FrInTe2 (P63/mmc)

This crystal was modelled from FrScSe2 (P63/mmc; itself a constructed crystal) by replacing Se by Te, then replacing Sc by In.

The geometry is from HSE06 (our DFT code, 480 eV cutoff) under symmetry constraints. Values from r2SCAN (our DFT code) and r2SCAN+SOC (our DFT code) follow a separate relaxation.

Computing times, on virtual CPUs of a shared AMD EPYC server
Method | k-points | One run
HSE06 (our DFT code) | 10×10×2 | 45 s on 12 CPUs
HSE06 (VASP) | 4×4×1 | not given
r2SCAN (our DFT code) | 10×10×2 | 72 s on 1 CPU
MS1 (VASP) | 10×10×2 | not given
r2SCAN+SOC (our DFT code) | 10×10×2 | 3.7 min on 2 CPUs
HSE12s (VASP) | 5×5×1 | not given
One run is the wall time to compute the 8-atom cell from scratch, at fixed geometry with those k-points, plus any analysis of its bands, orbitals and charges, which differs between methods. Semilocal runs correct the energies, forces and stresses of HSE06 (VASP) for a coarse k-mesh, and a single run's time leaves them out.

The crystal is hexagonal (P63/mmc). Its primitive cell in POSCAR format:
FrInTe2
1.0
4.4436 0 0
-2.2218 3.8483 0
0 0 17.9945
In Te Fr
2 4 2
Direct
0 0 0
0 0 0.5
0.3333 0.6667 0.5888
0.6667 0.3333 0.4112
0.6667 0.3333 0.0888
0.3333 0.6667 0.9112
0.3333 0.6667 0.25
0.6667 0.3333 0.75

In has 6 Te at 3.02 Å.

Band gap (eV): HSE06 gives 1.09, r2SCAN gives 0.79, r2SCAN+SOC gives 0.69
Formation energy (eV/atom): HSE06 gives −0.662, r2SCAN gives −0.732, r2SCAN+SOC gives −0.734
Volume per atom (Å³): HSE06 gives 38.46, r2SCAN gives 38.82, r2SCAN+SOC gives 38.84
Harmonic-mean electron mass (m_e): r2SCAN gives 0.308, r2SCAN+SOC gives 0.322
Harmonic-mean hole mass (m_e): r2SCAN gives 0.51, r2SCAN+SOC gives 0.51

In HSE06 the gap is indirect; the conduction edge is mainly In s and Te p. All-electron PBEsol in the program FLEUR disagrees on the band gap, giving 0.37 eV. LDA in our DFT code disagrees on the band gap, giving 0.37 eV.

At 0 K, PBEsol in the program VASP finds no imaginary vibration at the zone centre.